Relaxed point defects in Mg3CdSe4 (Pmn21)

Each is one defect in a periodic cell, named by the atoms that it adds and removes. Nearby atoms may have rearranged, and its site needn't be the most stable one. Unless it was free, the lattice is the bulk crystal's, which may come from another functional.

Mg in place of one Se atom (Cd6Mg19Se23, charge -4), relaxed in r2SCAN+rVV10:
48
Lattice="0 7.3269 -6.8643 8.4649 0 -6.8643 -8.4649 -7.3269 -6.8643" pbc="T T T"
Se 0 -1.24 -17.919
Se 2.288 2.289 -17.881
Mg 0.051 1.287 -17.299
Se -0.033 1.547 -14.764
Se 0.011 -6.066 -14.524
Se 2.008 -2.463 -14.476
Se -2.038 -2.384 -14.468
Mg 2.297 2.567 -14.536
Se 6.217 4.804 -14.473
Se -4.298 1.131 -14.428
Mg -2.2 -4.853 -13.868
Mg -2.222 2.481 -13.814
Mg -4.22 -1.365 -13.692
Cd -0.054 -1.21 -12.438
Mg 0.327 1.515 -12.015
Se 2.531 2.845 -11.892
Se -2.087 -4.915 -11.262
Se -1.838 2.773 -11.335
Se -4.231 -1.519 -11.185
Se 4.113 -1.371 -11.177
Se 4.273 6.104 -11.058
Se 6.241 2.437 -10.875
Mg 1.751 -2.558 -10.549
Mg 2.153 4.811 -10.361
Mg -1.774 -2.459 -10.327
Cd -4.2 -6.052 -10.202
Cd 2.589 0.675 -10.156
Mg 6.38 4.851 -10.156
Mg -6.341 -2.414 -10.143
Cd -2.484 0.38 -10.142
Mg 0.094 -0.253 -9.532
Se 2.082 -2.223 -7.857
Se -4.065 1.13 -7.907
Se 2.137 4.737 -7.767
Se -2.322 -2.469 -7.72
Se 4.132 1.197 -7.704
Se -0.111 1.212 -7.247
Mg -4.382 -1.205 -6.855
Mg 4.172 -1.187 -6.779
Cd -0.01 6.056 -6.847
Mg -6.347 -4.835 -6.694
Mg 2.092 2.357 -6.729
Cd -0.163 -1.419 -6.587
Mg -2.296 2.382 -6.54
Se 2.064 2.487 -4.167
Se -0.011 -1.205 -3.964
Mg -0.068 1.312 -3.416
Mg -2.245 -2.359 -3.335

Mg in place of one Se atom (Cd6Mg19Se23, charge +3, atomic moments summing to 0.3 μB), relaxed in r2SCAN+rVV10:
48
Lattice="0 7.3269 -6.8643 8.4649 0 -6.8643 -8.4649 -7.3269 -6.8643" pbc="T T T"
Se -0.04 -1.372 -17.925
Mg -0.278 0.965 -17.128
Se 0.225 1.11 -14.667
Se 4.22 1.387 -14.632
Se 6.212 4.874 -14.565
Se -0.125 -6.126 -14.528
Se -2.214 -2.461 -14.545
Se 2.242 -2.587 -14.38
Se -4.163 1.281 -14.37
Mg -1.8 2.32 -13.866
Mg -2.195 -4.874 -13.711
Cd -0.049 -1.343 -13.614
Mg -4.275 -1.245 -13.627
Mg 2.151 2.473 -13.65
Se 4.19 -1.417 -11.263
Se -2.149 2.499 -11.284
Se -2.042 -4.807 -11.124
Se -4.296 -1.204 -11.061
Se 1.987 2.399 -11.113
Se 6.279 2.375 -11.146
Se 4.198 5.976 -11.054
Se -0.094 -1.223 -10.977
Cd -4.48 1.376 -10.416
Cd -4.113 -6.2 -10.295
Mg -6.35 -2.398 -10.2
Mg -2.217 -2.417 -10.186
Mg -0.094 1.234 -10.212
Cd 4.135 1.235 -10.158
Mg 2.092 4.796 -10.182
Mg 6.293 4.77 -10.243
Mg 2.063 -2.129 -10.082
Mg -6.416 -5.054 -8.175
Se -0.05 1.283 -7.651
Se -2.297 -2.535 -7.602
Se 2.069 -2.455 -7.619
Se 2.17 4.792 -7.616
Se 4.154 1.175 -7.521
Mg -4.253 -0.957 -6.996
Cd -0.031 6.001 -6.873
Cd -0.105 -1.198 -6.754
Mg -2.138 2.49 -6.837
Mg 4.177 -1.254 -6.747
Mg 2.058 2.403 -6.709
Mg -4.345 -3.793 -5.816
Se -0.002 -1.295 -4.129
Se 2.031 2.401 -3.996
Mg -2.108 -2.455 -3.359
Mg -0.205 1.101 -3.378

Mg in place of one Se atom (Cd6Mg19Se23, charge +1, atomic moments summing to 0.3 μB), relaxed in r2SCAN+rVV10:
48
Lattice="0 7.3269 -6.8643 8.4649 0 -6.8643 -8.4649 -7.3269 -6.8643" pbc="T T T"
Se 0.014 -1.102 -17.805
Mg 0.221 1.281 -15.95
Se -0.01 -6.026 -14.494
Se -2.147 -2.401 -14.518
Se 1.957 -2.187 -14.468
Se 6.244 4.828 -14.531
Se 4.306 1.129 -14.431
Se -4.271 1.244 -14.43
Mg 2.157 2.382 -13.777
Mg -2.236 -4.772 -13.7
Mg -4.239 -1.22 -13.681
Cd -0.356 -0.437 -13.671
Mg -2.018 2.16 -13.59
Mg 0.072 -6.151 -12.004
Se 2.019 2.421 -11.193
Se 2.08 -4.897 -11.14
Se -4.199 -1.357 -11.106
Se 4.235 -1.317 -11.114
Se 6.4 2.493 -11.058
Se 4.208 6.018 -11.126
Se -1.922 -4.964 -10.989
Se -0.021 -1.196 -11.049
Se -2.04 2.433 -11.047
Mg 2.077 -2.416 -10.285
Cd 4.194 1.202 -10.279
Mg 2.1 4.819 -10.279
Cd -4.228 -6.174 -10.213
Mg -2.052 -2.461 -10.208
Cd -4.178 1.131 -10.216
Mg 6.314 4.911 -10.198
Mg -6.32 -2.391 -10.138
Mg 0.01 1.186 -10.145
Se 2.147 -2.497 -7.71
Se 2.193 4.807 -7.692
Se -2.135 -2.701 -7.643
Se 0.016 1.243 -7.582
Se 4.216 1.21 -7.586
Mg -6.269 -4.616 -6.943
Cd -0.005 5.915 -6.893
Mg -4.215 -1.334 -6.83
Cd -0.043 -1.298 -6.791
Mg 4.181 -1.231 -6.825
Mg -2.106 2.418 -6.769
Mg 2.122 2.42 -6.739
Se 2.098 2.51 -4.158
Se -0.007 -1.228 -4.11
Mg -2.13 -2.466 -3.378
Mg 0.005 1.224 -3.448

Mg in place of one Se atom (Cd6Mg19Se23, charge -1, atomic moments summing to 0.3 μB), relaxed in r2SCAN+rVV10:
48
Lattice="0 7.3269 -6.8643 8.4649 0 -6.8643 -8.4649 -7.3269 -6.8643" pbc="T T T"
Se -0.017 -1.046 -17.949
Mg 0.303 1.591 -17.494
Cd 3.961 2.734 -15.98
Se 0.104 1.273 -14.846
Se 2.066 -2.532 -14.664
Se -0.032 -6.065 -14.555
Se -2.229 -2.419 -14.599
Se 6.216 4.737 -14.638
Se -4.314 1.272 -14.476
Mg -2.013 2.436 -14.051
Mg -2.195 -4.884 -13.808
Cd -0.028 -1.141 -13.778
Se 4.183 1.142 -13.784
Mg -4.298 -1.213 -13.736
Mg 1.944 2.434 -13.5
Mg -4.355 1.537 -11.577
Se -1.872 2.405 -11.493
Se -2.099 -4.806 -11.237
Se -4.301 -1.072 -11.164
Se 4.159 6.021 -11.228
Se 4.083 -1.523 -11.126
Se 0.049 -1.291 -11.124
Se 1.987 2.476 -10.965
Se 6.453 2.55 -10.983
Mg 1.972 -3.04 -10.498
Mg -2.176 -2.361 -10.451
Cd 4.227 1.089 -10.542
Mg -6.391 -2.379 -10.379
Cd -4.222 -6.108 -10.336
Mg -0.046 1.109 -10.283
Mg 2.037 4.924 -10.283
Mg 6.336 5.021 -10.29
Se -2.233 -2.436 -7.865
Se 4.202 1.157 -7.766
Se 2.058 -2.55 -7.749
Se -0.079 1.255 -7.716
Se 2.109 4.859 -7.722
Mg 2.108 2.397 -6.951
Mg 4.139 -1.266 -6.947
Cd -0.097 6.068 -6.854
Mg -4.33 -1.397 -6.827
Cd -0.082 -1.257 -6.833
Mg -2.092 2.412 -6.652
Mg -6.511 -4.818 -6.568
Se 2.063 2.505 -4.369
Se -0.112 -1.198 -4.167
Mg -2.199 -2.623 -3.525
Mg 0.05 1.257 -3.386

Mg in place of one Se atom (Cd6Mg19Se23, charge -3, atomic moments summing to 0.3 μB), relaxed in r2SCAN+rVV10:
48
Lattice="0 7.3269 -6.8643 8.4649 0 -6.8643 -8.4649 -7.3269 -6.8643" pbc="T T T"
Se -0.023 -1.227 -17.91
Se 2.247 2.328 -17.83
Mg 0.028 1.271 -17.238
Se -0.005 1.317 -14.645
Mg 2.254 2.566 -14.591
Se 0.001 -6.073 -14.491
Se 2.052 -2.496 -14.458
Se -2.058 -2.388 -14.453
Se 6.182 4.79 -14.475
Se -4.295 1.132 -14.434
Mg -2.208 -4.867 -13.847
Mg -2.185 2.427 -13.825
Mg -4.254 -1.356 -13.703
Cd 0.001 -1.405 -12.559
Mg 0.405 1.514 -11.958
Se 2.55 2.901 -11.956
Se -1.802 2.709 -11.338
Se -2.069 -4.85 -11.221
Se -4.311 -1.41 -11.183
Se 4.219 -1.313 -11.2
Se 4.276 6.135 -11.098
Se 6.237 2.437 -10.855
Mg 1.946 -2.485 -10.655
Mg -1.976 -2.369 -10.391
Mg 2.178 4.837 -10.366
Cd -4.205 -6.032 -10.213
Cd 2.661 0.735 -10.167
Mg 6.36 4.858 -10.165
Mg -6.379 -2.413 -10.139
Cd -2.502 0.418 -10.031
Mg 0.122 -0.236 -9.508
Se 1.97 -2.204 -7.967
Se -4.08 1.128 -7.88
Se -2.251 -2.516 -7.751
Se 2.118 4.738 -7.774
Se 4.113 1.195 -7.704
Se -0.119 1.23 -7.273
Mg -4.314 -1.237 -6.888
Mg 4.107 -1.211 -6.827
Cd -0.04 6.039 -6.843
Mg -6.348 -4.882 -6.668
Mg 2.084 2.373 -6.718
Cd -0.195 -1.359 -6.543
Mg -2.309 2.391 -6.516
Se 2.052 2.498 -4.16
Se -0.001 -1.202 -3.949
Mg -0.075 1.319 -3.376
Mg -2.196 -2.41 -3.324

Cd in place of one Se atom (Cd7Mg18Se23, charge +4), relaxed in r2SCAN+rVV10:
48
Lattice="0 7.3269 -6.8643 8.4649 0 -6.8643 -8.4649 -7.3269 -6.8643" pbc="T T T"
Se -0.067 -1.437 -17.959
Mg -0.428 0.838 -17.106
Se 0.211 1.117 -14.7
Se -2.196 -2.481 -14.552
Se 4.243 1.427 -14.571
Se -0.105 -6.107 -14.477
Se 2.201 -2.503 -14.45
Se 6.2 4.887 -14.527
Se -4.185 1.273 -14.387
Mg -1.813 2.332 -13.924
Mg -2.217 -4.895 -13.731
Mg -4.272 -1.27 -13.724
Mg 2.103 2.511 -13.716
Cd -0.08 -1.314 -13.607
Se -2.151 2.548 -11.306
Se -4.276 -1.384 -11.155
Se 4.143 -1.409 -11.232
Se 2.008 2.423 -11.178
Se -2.075 -4.871 -11.147
Se 6.288 2.333 -11.123
Se -0.182 -1.13 -10.987
Se 4.195 5.957 -11.014
Cd -4.193 -6.201 -10.349
Mg -2.182 -2.521 -10.213
Mg -6.391 -2.423 -10.244
Cd -3.77 0.892 -10.161
Mg -0.055 1.323 -10.232
Mg 6.287 4.721 -10.238
Mg 2.074 4.798 -10.183
Cd 4.125 1.298 -10.14
Mg 1.992 -1.794 -9.984
Mg -6.438 -5.01 -8.185
Se -0.056 1.302 -7.68
Se -2.262 -2.477 -7.63
Se 2.061 -2.41 -7.601
Se 2.154 4.779 -7.626
Se 4.124 1.163 -7.52
Mg -4.257 -0.916 -6.944
Cd -0.026 6.012 -6.897
Mg -2.09 2.526 -6.789
Mg 4.177 -1.25 -6.696
Cd -0.081 -1.141 -6.697
Mg 2.044 2.408 -6.705
Cd -4.305 -3.714 -5.987
Se -0.043 -1.323 -4.094
Se 1.977 2.381 -4.003
Mg -2.171 -2.417 -3.3
Mg -0.222 1.062 -3.314

Cd in place of one Se atom (Cd7Mg18Se23, charge -2), loosely relaxed in r2SCAN+rVV10:
48
Lattice="0 7.3269 -6.8643 8.4649 0 -6.8643 -8.4649 -7.3269 -6.8643" pbc="T T T"
Se -0.097 -1.101 -17.976
Mg 0.035 1.386 -17.231
Se -2.21 -2.484 -14.706
Se 2.151 -2.479 -14.654
Se 0.049 1.28 -14.694
Se 0.034 -6.026 -14.594
Se 6.286 4.851 -14.639
Se 4.263 1.171 -14.491
Se -4.218 1.149 -14.405
Mg -2.089 -4.83 -13.751
Mg 2.132 2.432 -13.781
Mg -4.214 -1.304 -13.696
Cd 0.017 -1.223 -13.575
Mg -2.026 2.239 -13.562
Se -2.13 -4.836 -11.177
Se -4.491 -1.217 -11.151
Se 6.479 2.486 -11.167
Se 2.246 2.578 -11.215
Se 4.225 6.066 -11.195
Se 2.097 -4.584 -11.136
Se 4.457 -1.296 -11.104
Cd -0.433 -1.292 -11.014
Se -1.811 2.169 -11.004
Mg 6.307 4.894 -10.352
Mg -6.537 -2.429 -10.312
Cd 4.315 1.219 -10.298
Cd -4.244 1.307 -10.304
Mg 2.089 4.96 -10.314
Cd -4.185 -6.151 -10.206
Mg 2.183 -1.971 -10.233
Mg 0.537 1.105 -10.072
Mg -2.568 -2.545 -10.014
Cd -0.208 -1.277 -8.259
Se 2.189 -2.493 -7.689
Se 2.167 4.832 -7.728
Se 4.27 1.224 -7.625
Se 0.06 1.358 -7.546
Se -2.382 -2.701 -7.442
Mg 4.214 -1.228 -6.895
Mg -2.104 2.457 -6.866
Cd -0.011 6.098 -6.906
Mg -6.311 -4.837 -6.834
Mg -4.324 -1.251 -6.768
Mg 2.182 2.447 -6.764
Se 0.046 -1.246 -4.333
Se 2.103 2.459 -4.211
Mg -1.894 -2.603 -3.505
Mg 0.023 1.108 -3.471

Cd in place of one Se atom (Cd7Mg18Se23, charge -4), loosely relaxed in r2SCAN+rVV10:
48
Lattice="0 7.3269 -6.8643 8.4649 0 -6.8643 -8.4649 -7.3269 -6.8643" pbc="T T T"
Se -0.081 -0.938 -17.89
Se 2.569 2.368 -17.891
Se 0.019 1.562 -14.819
Se -2.171 -2.347 -14.683
Se 2.071 -2.357 -14.62
Se 0.005 -5.941 -14.482
Se 6.36 4.858 -14.541
Se -4.345 1.223 -14.398
Se 4.325 1.164 -14.426
Mg -4.255 -1.252 -13.776
Mg 2.179 2.455 -13.763
Mg -2.131 2.399 -13.704
Mg -2.071 -4.647 -13.594
Cd -0.063 -0.785 -13.433
Cd 0.013 -2.129 -11.189
Se -4.454 -1.434 -11.24
Se 2.058 2.349 -11.191
Se -1.857 2.37 -11.152
Se -2.45 -5.012 -11.108
Se 6.418 2.501 -11.116
Se 4.168 5.914 -11.134
Se 4.5 -1.252 -11.03
Mg 0.082 0.67 -10.607
Mg 0.049 -4.979 -10.439
Mg -6.59 -2.391 -10.281
Mg 2.013 4.771 -10.341
Mg 6.391 4.964 -10.337
Cd -4.504 -6.273 -10.179
Mg -2.431 -2.57 -10.194
Mg 2.433 -2.481 -10.151
Cd -3.861 0.916 -10.229
Cd 4.228 1.252 -10.221
Cd -0.085 -1.332 -8.567
Se 0.042 1.352 -7.828
Se 2.138 4.829 -7.747
Se -2.389 -2.551 -7.58
Se 4.305 1.298 -7.556
Se 2.304 -2.448 -7.548
Mg 4.316 -1.17 -6.816
Mg -2.004 2.398 -6.83
Mg 2.076 2.404 -6.836
Cd 0.042 6.158 -6.759
Mg -6.377 -4.661 -6.658
Mg -4.347 -1.257 -6.71
Se 0.065 -1.2 -4.253
Se 1.907 2.484 -4.268
Mg -1.881 -2.522 -3.409
Mg -0.06 1.137 -3.343

Cd in place of one Se atom (Cd7Mg18Se23, charge +3, atomic moments summing to 0.5 μB), relaxed in r2SCAN+rVV10:
48
Lattice="0 7.3269 -6.8643 8.4649 0 -6.8643 -8.4649 -7.3269 -6.8643" pbc="T T T"
Se -0.042 -1.338 -17.933
Mg -0.414 0.949 -17.066
Se -0.125 -6.123 -14.561
Se -2.203 -2.459 -14.573
Se 0.097 1.201 -14.635
Se 6.235 4.854 -14.555
Se 4.202 1.294 -14.524
Se 2.199 -2.532 -14.429
Se -4.212 1.281 -14.4
Mg -2.194 -4.875 -13.756
Mg -1.95 2.437 -13.825
Cd -0.059 -1.278 -13.665
Mg -4.268 -1.234 -13.709
Mg 2.106 2.458 -13.674
Se -2.077 -4.807 -11.177
Se 4.22 -1.381 -11.211
Se 6.294 2.383 -11.154
Se -2.066 2.511 -11.236
Se -4.27 -1.277 -11.14
Se 2.027 2.424 -11.134
Se 4.208 5.993 -11.056
Se -0.072 -1.19 -11.028
Cd -4.159 -6.17 -10.334
Mg 6.303 4.772 -10.264
Mg -6.359 -2.366 -10.219
Mg -2.158 -2.43 -10.235
Cd -4.059 1.132 -10.228
Mg -0.021 1.246 -10.212
Cd 4.155 1.236 -10.173
Mg 2.099 4.812 -10.198
Mg 2.067 -2.013 -10.056
Mg -6.44 -5.002 -8.203
Se -2.196 -2.468 -7.693
Se -0.027 1.291 -7.658
Se 2.129 -2.469 -7.629
Se 2.167 4.799 -7.635
Se 4.153 1.174 -7.534
Mg -4.195 -1.106 -6.934
Cd -0.02 6.02 -6.878
Cd -0.043 -1.199 -6.789
Mg -2.131 2.466 -6.839
Mg 4.213 -1.252 -6.748
Mg 2.07 2.419 -6.726
Cd -4.892 -4.07 -5.425
Se 0.01 -1.294 -4.157
Se 2.009 2.437 -4.026
Mg -0.196 1.096 -3.407
Mg -2.092 -2.439 -3.347

Cd in place of one Se atom (Cd7Mg18Se23, charge -1, atomic moments summing to 0.3 μB), loosely relaxed in r2SCAN+rVV10:
48
Lattice="0 7.3269 -6.8643 8.4649 0 -6.8643 -8.4649 -7.3269 -6.8643" pbc="T T T"
Se -0.054 -1.144 -17.987
Mg 0.012 1.314 -17.224
Se -2.183 -2.469 -14.703
Se 0.032 1.287 -14.691
Se 0.028 -6.023 -14.614
Se 6.294 4.86 -14.634
Se -4.204 1.18 -14.452
Se 4.236 1.194 -14.466
Mg -2.071 -4.816 -13.757
Mg -4.204 -1.274 -13.757
Cd 0.046 -1.246 -13.668
Mg 2.094 2.401 -13.711
Mg -2.043 2.298 -13.624
Se -2.091 -4.806 -11.173
Se 2.076 -4.703 -11.183
Se -4.379 -1.233 -11.191
Se 4.228 6.036 -11.173
Cd -0.256 -1.298 -11.074
Se 4.358 -1.27 -11.09
Se 2.14 2.467 -11.138
Se 6.448 2.467 -11.146
Se -1.957 2.284 -11.046
Mg 6.336 4.882 -10.352
Cd -4.182 -6.152 -10.255
Mg -6.456 -2.432 -10.348
Cd -4.285 1.25 -10.261
Mg 2.066 4.925 -10.331
Cd 4.299 1.24 -10.239
Mg 2.3 -2.343 -10.137
Mg -2.536 -2.558 -10
Mg 0.194 1.356 -9.98
Cd -0.112 -1.234 -8.286
Se -6.256 -2.477 -7.824
Se 2.176 4.843 -7.744
Se 2.199 -2.507 -7.605
Se 4.277 1.231 -7.587
Se -2.299 -2.605 -7.468
Se 0.034 1.357 -7.47
Mg -6.312 -4.844 -6.905
Mg 4.25 -1.216 -6.863
Cd 0.004 6.112 -6.919
Mg -4.306 -1.231 -6.771
Mg -2.143 2.48 -6.832
Mg 2.194 2.473 -6.77
Se 0.036 -1.25 -4.352
Se 2.106 2.454 -4.224
Mg -1.952 -2.498 -3.495
Mg 0.025 1.105 -3.483

Cd in place of one Se atom (Cd7Mg18Se23, charge -3, atomic moments summing to 0.3 μB), relaxed in r2SCAN+rVV10:
48
Lattice="0 7.3269 -6.8643 8.4649 0 -6.8643 -8.4649 -7.3269 -6.8643" pbc="T T T"
Se 2.491 2.342 -17.969
Se -0.032 -0.942 -17.883
Se 0.017 1.542 -14.809
Se -2.137 -2.337 -14.653
Se 2.107 -2.356 -14.618
Se 0.005 -5.947 -14.514
Se 6.34 4.892 -14.548
Se -4.301 1.227 -14.428
Se 4.309 1.199 -14.415
Mg -4.23 -1.242 -13.764
Mg -2.097 -4.685 -13.677
Mg -2.111 2.412 -13.698
Mg 2.15 2.459 -13.739
Cd -0.02 -0.813 -13.45
Se -2.444 -5.087 -11.18
Cd -0.014 -2.136 -11.16
Se -4.311 -1.408 -11.204
Se 2.052 2.357 -11.179
Se -1.905 2.397 -11.145
Se 6.417 2.512 -11.111
Se 4.168 5.895 -11.115
Se 4.383 -1.278 -11.045
Mg 0.014 -5.139 -10.454
Mg 0.057 0.778 -10.549
Mg -6.504 -2.359 -10.292
Mg 1.982 4.786 -10.317
Mg 6.42 4.977 -10.315
Cd -4.522 -6.303 -10.198
Cd -3.922 0.985 -10.201
Cd 4.238 1.249 -10.241
Mg -2.444 -2.758 -10.121
Mg 2.434 -2.617 -10.081
Cd -0.043 -1.275 -8.516
Se 0.026 1.405 -7.813
Se 2.15 4.864 -7.727
Se -2.324 -2.516 -7.576
Se 4.272 1.291 -7.583
Se 2.283 -2.439 -7.537
Mg -6.355 -4.702 -6.763
Mg 4.307 -1.153 -6.795
Mg -2.022 2.448 -6.819
Mg 2.08 2.438 -6.833
Cd 0.031 6.165 -6.759
Mg -4.318 -1.235 -6.742
Se 0.037 -1.198 -4.28
Se 1.935 2.505 -4.262
Mg -1.93 -2.478 -3.415
Mg -0.05 1.145 -3.372

One interstitial Mg atom (Cd12Mg37Se48, charge +2), relaxed in r2SCAN+rVV10:
97
Lattice="8.4649 7.3269 -6.8643 -8.4649 7.3269 -6.8643 0 14.6537 6.8643" pbc="T T T"
Se -0.014 13.395 -11.095
Mg -0.061 15.837 -10.389
Mg -2.132 12.191 -10.302
Mg 2.108 12.197 -10.327
Se 2.186 12.218 -7.761
Se -0.177 15.812 -7.821
Se -2.149 19.527 -7.764
Se -0.013 23.27 -7.797
Se 4.234 8.502 -7.7
Se 0.011 8.645 -7.733
Se -2.199 12.143 -7.733
Se 2.257 19.471 -7.654
Se -4.233 8.53 -7.604
Se -4.238 15.848 -7.639
Se 4.235 16.006 -7.573
Mg 1.865 16.965 -7.09
Mg 2.148 9.79 -6.92
Mg 6.319 9.787 -6.914
Mg -4.236 13.41 -6.856
Mg 4.235 13.463 -6.885
Mg -2.167 17.123 -6.896
Cd -0.002 20.785 -6.867
Cd -0.023 28.114 -6.88
Mg -6.346 9.75 -6.837
Mg -2.12 9.753 -6.844
Cd -0.03 13.33 -6.85
Mg 4.232 18.284 -5.783
Se 2.161 17.17 -4.456
Se 6.305 17.17 -4.454
Se 2.09 9.8 -4.361
Se 6.37 9.795 -4.355
Se 4.233 20.609 -4.435
Se 2.05 24.43 -4.35
Se -4.23 6.043 -4.278
Se 4.23 6.035 -4.31
Se -6.425 9.792 -4.251
Se -2.041 9.798 -4.256
Se 4.233 13.341 -4.331
Se -4.234 13.383 -4.27
Se -6.443 17.162 -4.344
Se -2.031 17.16 -4.342
Se -4.237 20.705 -4.33
Se -2.079 24.44 -4.313
Se 0.013 6.07 -4.236
Se -0.006 13.447 -4.192
Se -0.016 20.795 -4.223
Mg -2.104 4.869 -3.463
Mg 0.058 8.511 -3.533
Cd -4.23 8.554 -3.462
Mg 2.108 12.186 -3.463
Mg 6.355 12.181 -3.461
Cd -4.238 15.93 -3.539
Mg 0.009 15.897 -3.496
Mg -2.135 19.564 -3.452
Cd 4.234 23.268 -3.469
Mg 2.128 4.863 -3.438
Cd 4.227 8.533 -3.435
Mg -6.337 12.208 -3.422
Mg -2.126 12.213 -3.424
Cd 4.233 15.762 -3.369
Mg -6.338 19.564 -3.448
Mg 2.051 19.582 -3.42
Mg 6.412 19.581 -3.415
Cd -4.235 23.193 -3.396
Mg -0.022 23.232 -3.426
Se 0.173 8.481 -0.964
Se -0.011 1.313 -0.865
Se 2.195 4.812 -0.869
Se -2.184 4.886 -0.896
Se 2.145 12.202 -0.902
Se 0.016 15.948 -0.938
Se -4.23 16.072 -0.87
Se 2.174 19.502 -0.897
Se 6.291 19.498 -0.893
Se -6.311 19.564 -0.89
Se -2.153 19.567 -0.894
Se -2.254 12.146 -0.792
Se 4.233 15.872 -0.775
Mg -1.862 9.643 -0.224
Mg -4.231 13.713 -0.165
Mg -2.059 17.173 -0.052
Cd 0.028 6.002 0.019
Mg 2.158 9.798 -0.034
Mg 4.229 13.42 -0.024
Cd 0.002 13.464 -0.004
Mg 2.114 17.103 -0.004
Mg 6.354 17.098 -0.001
Mg -6.402 17.169 -0.049
Mg 4.232 20.734 0
Mg -4.232 20.751 0.012
Cd 0.022 20.793 -0.022
Se -2.048 17.103 2.512
Se 2.076 17.114 2.549
Se 0.012 13.47 2.641
Se 0.005 6.115 2.677
Mg -0.011 8.565 3.373
Mg 0.021 15.904 3.442

One interstitial Cd atom (Cd13Mg36Se48, charge +2), relaxed in r2SCAN+rVV10:
97
Lattice="8.4649 7.3269 -6.8643 -8.4649 7.3269 -6.8643 0 14.6537 6.8643" pbc="T T T"
Se -0.021 13.4 -11.092
Mg -0.062 15.84 -10.383
Mg -2.136 12.189 -10.305
Mg 2.097 12.2 -10.324
Se 2.177 12.207 -7.759
Se -0.165 15.82 -7.816
Se -2.155 19.521 -7.763
Se -0.01 23.268 -7.781
Se 4.228 8.507 -7.679
Se 0.005 8.635 -7.736
Se -2.201 12.142 -7.738
Se 2.222 19.485 -7.685
Se -4.24 8.525 -7.612
Se -4.24 15.845 -7.641
Se 4.232 15.967 -7.609
Mg 1.875 16.97 -7.062
Mg -6.352 9.748 -6.853
Mg -2.127 9.749 -6.86
Mg 2.133 9.785 -6.911
Mg 6.321 9.784 -6.905
Cd -0.033 13.336 -6.856
Mg -4.24 13.407 -6.865
Mg 4.229 13.441 -6.883
Mg -2.167 17.116 -6.897
Cd -0.018 20.784 -6.858
Cd -0.02 28.111 -6.875
Cd 4.231 18.286 -5.794
Se 2.079 9.794 -4.353
Se 2.11 17.139 -4.406
Se 6.35 17.139 -4.405
Se 4.231 20.662 -4.395
Se -4.237 6.029 -4.285
Se 4.225 6.032 -4.307
Se -6.431 9.784 -4.27
Se -2.05 9.786 -4.275
Se 6.365 9.792 -4.349
Se 4.228 13.338 -4.33
Se -4.238 13.376 -4.281
Se -6.434 17.156 -4.344
Se -2.044 17.155 -4.343
Se -4.238 20.697 -4.326
Se -2.081 24.437 -4.312
Se 2.039 24.436 -4.346
Se 0.008 6.071 -4.232
Se -0.011 13.431 -4.197
Se -0.017 20.787 -4.217
Mg -2.107 4.871 -3.461
Cd -4.238 8.542 -3.491
Mg 0.043 8.511 -3.528
Mg 2.104 12.181 -3.46
Mg 6.35 12.179 -3.459
Cd -4.24 15.917 -3.532
Mg -0.038 15.866 -3.472
Mg 2.122 4.859 -3.442
Cd 4.219 8.53 -3.435
Mg -6.342 12.197 -3.449
Mg -2.132 12.198 -3.45
Cd 4.229 15.756 -3.359
Mg -6.339 19.557 -3.445
Mg -2.136 19.556 -3.448
Mg 2.051 19.576 -3.408
Mg 6.409 19.575 -3.404
Cd -4.238 23.188 -3.405
Mg -0.025 23.225 -3.427
Cd 4.229 23.317 -3.439
Se 0.156 8.491 -0.96
Se -0.016 1.307 -0.868
Se 2.189 4.813 -0.874
Se -2.186 4.878 -0.896
Se 2.149 12.196 -0.9
Se 0.009 15.946 -0.921
Se -4.233 16.051 -0.865
Se 2.17 19.501 -0.887
Se 6.289 19.499 -0.883
Se -6.314 19.555 -0.889
Se -2.159 19.558 -0.892
Se -2.222 12.159 -0.822
Se 4.232 15.868 -0.763
Mg -1.877 9.647 -0.196
Mg -4.232 13.69 -0.155
Cd 0.023 6.01 0.007
Mg 2.154 9.791 -0.035
Mg 4.229 13.414 -0.019
Cd 0.017 13.464 0.006
Mg 2.113 17.102 -0.002
Mg 6.352 17.098 0
Mg -6.395 17.162 -0.043
Mg -2.071 17.166 -0.045
Mg -4.236 20.747 0.006
Mg 4.229 20.733 0.004
Cd 0.013 20.786 -0.016
Se -2.047 17.108 2.517
Se 2.07 17.109 2.55
Se 0.009 13.461 2.648
Se 0 6.102 2.667
Mg 0.031 8.536 3.396
Mg 0.017 15.897 3.441
